Relaxed structures from a DFT study of interstitial Al in AlN (P63mc)

They can include metastable forms, forms that only their symmetry keeps from distorting, and reference structures, such as a clean host or a free molecule. Many lattices were held, and may come from another functional. Learned potentials proposed many of the starting structures, and made any amorphous part.

A supercell with the defect (81 Al and 80 N atoms, charge +2, net moment 1 μB), relaxed in HSE06:
161
Lattice="-12.4285 0 0 6.2142 -5.3817 9.9579 -1.5536 13.4542 0" pbc="T T T"
Al -10.865 4.489 0
Al -7.763 4.492 0.009
Al -4.667 4.489 0.006
Al -12.425 7.163 0.002
Al -9.321 7.175 0.011
Al -6.216 7.178 0.015
Al -3.11 7.165 0.003
Al -7.768 9.867 0.008
Al -4.663 9.852 0.001
Al 0.002 -0.003 1.293
N -10.943 -0.859 1.938
N -7.782 -0.891 1.896
N -4.646 -0.891 1.897
N -1.483 -0.859 1.938
N 0 1.711 1.94
N -9.286 1.813 1.898
N -6.215 1.796 1.896
N -3.142 1.813 1.899
N -10.88 4.457 1.9
N -7.762 4.497 1.909
N -4.667 4.489 1.905
N -1.549 4.455 1.898
N -9.328 7.176 1.914
N -6.212 7.187 1.915
N -3.106 7.154 1.902
N 0.003 7.151 1.901
N -1.551 9.817 1.894
N -10.892 9.876 1.9
N -7.77 9.873 1.91
N -4.643 9.879 1.903
Al -7.742 0.901 2.495
Al -4.687 0.902 2.496
Al -9.302 3.611 2.494
Al -6.214 3.591 2.489
Al -3.127 3.611 2.499
Al -0.001 3.587 2.496
Al -10.875 6.263 2.49
Al -7.765 6.29 2.495
Al -4.666 6.277 2.492
Al -1.552 6.26 2.488
Al -3.116 8.931 2.489
Al 0.011 8.929 2.489
Al -9.324 8.972 2.49
Al -6.213 8.979 2.492
Al -10.871 11.658 2.485
Al -7.769 11.664 2.487
Al -4.664 11.66 2.487
Al -10.715 0.989 2.665
Al -1.713 0.989 2.665
Al -1.553 11.468 2.66
N -9.338 -1.781 4.374
N -6.215 -1.782 4.386
N -3.091 -1.779 4.375
N -7.771 0.901 4.392
N -4.657 0.901 4.392
N -9.324 3.578 4.388
N -6.211 3.58 4.385
N -3.107 3.581 4.395
N -0.003 3.567 4.386
N -7.768 6.28 4.401
N -4.659 6.274 4.393
N -1.553 6.264 4.385
N 1.55 6.265 4.39
N -9.328 8.975 4.395
N -6.209 8.978 4.397
N -3.098 8.963 4.384
N -0.008 8.961 4.384
N -0.001 -1.818 4.476
N -1.571 0.906 4.48
N 1.569 0.906 4.48
Al -7.774 -0.892 4.974
Al -4.656 -0.891 4.975
Al -1.564 -0.903 5.038
Al 1.563 -0.904 5.037
Al -9.288 1.811 5.04
Al -6.214 1.793 4.987
Al -3.14 1.813 5.043
Al -0.002 1.806 5.043
Al -7.763 4.473 4.961
Al -4.664 4.479 4.975
Al -1.556 4.478 4.988
Al 1.553 4.472 4.978
Al -9.33 7.171 4.962
Al -6.207 7.175 4.964
Al -3.102 7.166 4.971
Al -0.005 7.164 4.971
Al -1.553 9.822 5.035
Al -7.769 9.876 4.961
Al -4.644 9.873 4.96
Al 1.537 9.872 4.959
N -3.08 -3.572 6.849
N 3.082 -3.572 6.848
N -6.215 -3.575 6.876
N 0 -3.596 6.909
N -7.78 -0.893 6.87
N -4.648 -0.893 6.871
N -1.551 -0.895 6.913
N 1.55 -0.896 6.911
N -6.212 1.782 6.884
N -3.112 1.796 6.917
N -0.002 1.794 6.917
N 3.112 1.791 6.914
N -7.768 4.453 6.852
N -4.658 4.469 6.874
N -1.552 4.48 6.886
N 1.549 4.467 6.874
N -9.334 7.167 6.879
N -6.202 7.17 6.88
N -3.098 7.176 6.869
N -0.008 7.176 6.869
Al -6.214 -1.76 7.424
Al -7.768 6.242 7.38
Al -4.632 6.257 7.424
Al 1.524 6.257 7.425
Al -6.184 8.989 7.38
Al 3.076 8.986 7.38
Al -3.104 -1.792 7.478
Al -0.001 -1.799 7.493
Al 3.104 -1.792 7.477
Al -7.764 0.894 7.483
Al -4.662 0.895 7.485
Al -1.556 0.899 7.5
Al 1.553 0.898 7.497
Al -6.212 3.574 7.463
Al -3.105 3.589 7.487
Al -0.004 3.587 7.49
Al 3.106 3.584 7.477
Al -1.553 6.275 7.467
Al -3.107 8.964 7.471
Al 0 8.964 7.472
N -4.604 -4.451 9.28
N 4.602 -4.453 9.28
N -6.214 -1.759 9.336
N -7.768 6.209 9.281
N -4.63 6.257 9.338
N 1.522 6.258 9.339
N -1.551 -4.489 9.37
N 1.55 -4.488 9.37
N -3.103 -1.788 9.377
N -0.002 -1.795 9.385
N 3.102 -1.789 9.374
N -4.657 0.893 9.381
N -1.553 0.901 9.391
N 1.548 0.898 9.387
N 4.661 0.893 9.379
N -6.209 3.574 9.368
N -3.105 3.587 9.384
N -0.003 3.589 9.385
N 3.101 3.579 9.376
N -1.554 6.277 9.371
Al -6.215 -3.549 9.696
Al -6.181 7.154 9.691
Al 3.072 7.154 9.695
Al -3.081 -3.574 9.946
Al 3.08 -3.573 9.947
Al 4.662 4.448 9.941
Al -0.001 -3.588 9.954
Al 4.651 -0.893 9.956
Al -4.66 4.468 9.954
Al -3.097 7.177 9.951
Al -0.011 7.178 9.951
